Relaxed point defects in Be3H4Te5Zn4 (P-4)

Each is one defect in a periodic cell, named by the atoms that it adds and removes. Nearby atoms may have rearranged, and its site needn't be the most stable one. Unless it was free, the lattice is the bulk crystal's, which may come from another functional.

Sb in place of one Te atom (Be15H20SbTe24Zn20, atomic moments summing to 0.6 μB), loosely relaxed in r2SCAN+rVV10:
80
Lattice="8.5012 -4.2506 0 4.2506 8.5012 0 0 0 18.241" pbc="T T T"
Be 8.314 -4.079 0.005
Be 4.061 0.182 0.006
Be 8.313 0.171 0.009
Be 4.058 4.422 0
Be 8.316 4.422 0.006
H 2.645 -0.041 0.224
H 6.895 -0.042 0.227
H 2.644 4.196 0.224
H 6.901 4.193 0.217
H 11.148 4.203 0.218
H 0.542 -0.186 1.189
H 4.79 -0.176 1.191
H 9.041 -0.2 1.188
H 4.798 4.057 1.175
H 9.045 4.064 1.188
Be 1.959 -0.076 1.48
Be 6.208 -0.079 1.482
Be 10.458 -0.088 1.48
Be 6.213 4.166 1.472
Be 10.463 4.169 1.475
Te 6.542 -2.218 2.772
Te 2.296 2.031 2.78
Te 6.548 2.036 2.773
Te 10.79 2.034 2.76
Te 6.543 6.283 2.758
Zn 8.673 -2.225 4.378
Zn 4.432 2.024 4.378
Zn 8.68 2.038 4.367
Zn 4.423 6.27 4.355
Zn 8.665 6.27 4.365
Te 4.359 -0.115 5.933
Te 8.618 -0.085 5.938
Te 4.353 4.159 5.939
Te 4.376 8.388 5.936
Te 8.614 4.153 5.95
Zn 6.483 -0.103 7.516
Zn 6.464 4.132 7.526
Zn 10.75 4.156 7.525
Zn 2.239 -0.056 7.574
Zn 2.228 4.095 7.575
Te 6.533 -2.224 9.111
Sb 2.227 2.019 9.082
Te 6.431 2.014 9.116
Te 10.719 2.037 9.103
Te 6.489 6.248 9.107
Zn 8.676 -2.228 10.734
Zn 4.276 2.008 10.737
Zn 8.588 2.016 10.702
Zn 4.35 6.268 10.697
Zn 8.62 6.267 10.695
Te 4.352 -0.127 12.298
Te 8.591 -0.1 12.304
Te 4.352 4.146 12.29
Te 8.594 4.139 12.28
Te 4.341 8.383 12.297
Zn 2.219 -0.167 13.874
Zn 6.471 -0.155 13.891
Zn 2.227 4.096 13.872
Zn 6.47 4.107 13.879
Zn 10.714 4.088 13.879
Te 6.466 -2.281 15.47
Te 2.209 1.969 15.459
Te 6.464 1.981 15.471
Te 10.714 1.971 15.472
Te 6.467 6.226 15.477
Be 4.331 -1.966 16.771
Be 8.58 -1.971 16.768
Be 4.321 2.289 16.762
Be 8.582 2.281 16.773
Be 4.329 6.529 16.771
H 4.392 3.701 17.038
H 4.407 -0.555 17.056
H 8.646 -0.558 17.051
H 8.663 3.691 17.054
H 4.405 7.939 17.053
H 8.602 -2.68 18.012
H 4.336 1.583 18.008
H 8.602 1.569 18.016
H 4.339 5.823 18.016
H 8.596 5.823 18.013

Sb in place of one Te atom (Be15H20SbTe24Zn20, charge -1), loosely relaxed in r2SCAN+rVV10:
80
Lattice="8.5012 -4.2506 0 4.2506 8.5012 0 0 0 18.241" pbc="T T T"
Be 4.068 0.184 0.004
Be 8.322 4.423 -0.001
H 2.652 -0.041 0.215
H 6.896 -0.042 0.215
H 2.654 4.172 0.219
H 6.911 4.183 0.216
H 11.158 4.22 0.212
H 0.554 -0.199 1.167
H 4.8 -0.178 1.185
H 9.052 -0.198 1.168
H 4.809 4.077 1.173
H 9.059 4.067 1.178
Be 1.971 -0.081 1.474
Be 6.218 -0.079 1.479
Be 10.469 -0.092 1.478
Be 6.227 4.169 1.475
Be 10.479 4.169 1.47
Te 6.562 -2.221 2.761
Te 2.3 2.028 2.771
Te 6.552 2.036 2.763
Te 10.809 2.03 2.753
Te 6.564 6.284 2.759
Zn 4.45 -2.223 4.375
Zn 8.682 -2.224 4.388
Zn 4.436 2.024 4.384
Zn 8.686 2.026 4.369
Zn 4.443 6.266 4.369
Te 4.373 -0.109 5.935
Te 8.648 -0.09 5.936
Te 8.639 4.147 5.939
Te 4.382 4.152 5.942
Te 4.388 8.387 5.935
Zn 6.508 -0.115 7.516
Zn 6.502 4.106 7.538
Zn 10.764 4.156 7.535
Zn 2.245 -0.036 7.595
Zn 2.26 4.062 7.593
Te 6.48 -2.226 9.12
Sb 2.246 2.014 9.121
Te 6.516 1.991 9.123
Te 10.766 2.027 9.103
Te 6.483 6.245 9.101
Zn 8.682 -2.227 10.642
Zn 4.298 2.003 10.643
Zn 8.646 2.009 10.689
Zn 4.375 6.266 10.712
Zn 8.604 6.273 10.684
Te 4.369 -0.111 12.295
Te 8.594 -0.114 12.297
Te 4.368 4.124 12.291
Te 8.605 4.137 12.287
Te 4.35 8.401 12.297
Zn 2.229 4.084 13.843
Zn 2.233 -0.154 13.858
Zn 6.484 -0.159 13.87
Zn 6.471 4.106 13.867
Zn 10.732 4.094 13.865
Te 6.471 -2.279 15.48
Te 2.222 1.975 15.467
Te 6.469 1.978 15.471
Te 10.713 1.965 15.458
Te 6.468 6.231 15.477
Be 4.333 -1.961 16.768
Be 8.589 -1.967 16.764
Be 4.334 2.296 16.761
Be 8.583 2.283 16.762
Be 4.322 6.538 16.757
H 8.644 -0.552 17.042
H 4.411 3.707 17.042
H 8.669 3.694 17.048
H 4.396 7.952 17.035
H 4.415 -0.549 17.053
H 8.623 -2.671 18.014
H 4.34 1.585 18.007
H 8.595 1.577 18.01
H 4.316 5.834 18.006
H 8.588 5.827 18.012
Be 8.322 -4.069 18.234
Be 8.311 0.177 18.236
Be 4.062 4.427 18.237

Sb in place of one Te atom (Be15H20SbTe24Zn20, charge +1), loosely relaxed in r2SCAN+rVV10:
80
Lattice="8.5012 -4.2506 0 4.2506 8.5012 0 0 0 18.241" pbc="T T T"
Be 8.318 -4.077 0.008
Be 4.066 0.178 0.008
Be 8.317 0.167 0.01
Be 4.066 4.417 0.006
Be 8.321 4.419 0.012
H 2.647 -0.043 0.223
H 6.899 -0.049 0.23
H 2.651 4.187 0.228
H 6.907 4.179 0.221
H 11.149 4.208 0.219
H 0.541 -0.189 1.196
H 4.792 -0.186 1.195
H 9.044 -0.207 1.19
H 4.798 4.052 1.188
H 9.048 4.068 1.198
Be 1.959 -0.074 1.476
Be 6.209 -0.082 1.482
Be 10.459 -0.094 1.478
Be 6.215 4.157 1.471
Be 10.465 4.169 1.473
Te 6.543 6.28 2.749
Te 6.533 -2.219 2.782
Te 2.292 2.03 2.789
Te 6.541 2.033 2.784
Te 10.786 2.031 2.759
Zn 4.422 6.275 4.328
Zn 8.669 -2.224 4.373
Zn 4.422 2.026 4.376
Zn 8.682 2.041 4.358
Zn 8.649 6.266 4.359
Te 4.361 -0.117 5.933
Te 8.622 -0.079 5.937
Te 4.355 4.172 5.93
Te 4.376 8.383 5.928
Te 8.616 4.151 5.956
Zn 6.487 -0.106 7.516
Zn 6.462 4.131 7.527
Zn 10.757 4.161 7.527
Zn 2.236 -0.058 7.569
Zn 2.235 4.109 7.572
Te 6.575 -2.222 9.111
Sb 2.229 2.025 9.069
Te 6.398 2.008 9.108
Te 10.71 2.043 9.098
Te 6.506 6.251 9.101
Zn 8.579 2.019 10.715
Zn 4.354 6.266 10.702
Zn 8.638 6.271 10.714
Zn 8.682 -2.233 10.794
Zn 4.278 2.019 10.784
Te 4.36 -0.123 12.301
Te 8.598 -0.092 12.303
Te 8.604 4.14 12.276
Te 4.359 4.156 12.294
Te 4.35 8.372 12.3
Zn 2.228 -0.167 13.905
Zn 6.48 -0.151 13.924
Zn 2.235 4.108 13.894
Zn 6.484 4.104 13.907
Zn 10.718 4.092 13.91
Te 6.468 -2.279 15.478
Te 2.219 1.976 15.462
Te 6.474 1.982 15.476
Te 10.72 1.975 15.48
Te 6.47 6.225 15.483
Be 4.331 -1.966 16.781
Be 8.587 -1.97 16.772
Be 4.328 2.287 16.772
Be 8.59 2.281 16.785
Be 4.335 6.53 16.782
H 8.646 -0.557 17.046
H 4.403 3.698 17.042
H 4.406 -0.554 17.053
H 8.671 3.692 17.057
H 4.409 7.942 17.055
H 8.61 -2.679 18.015
H 4.347 1.578 18.014
H 8.606 1.567 18.025
H 4.344 5.82 18.023
H 8.597 5.822 18.02
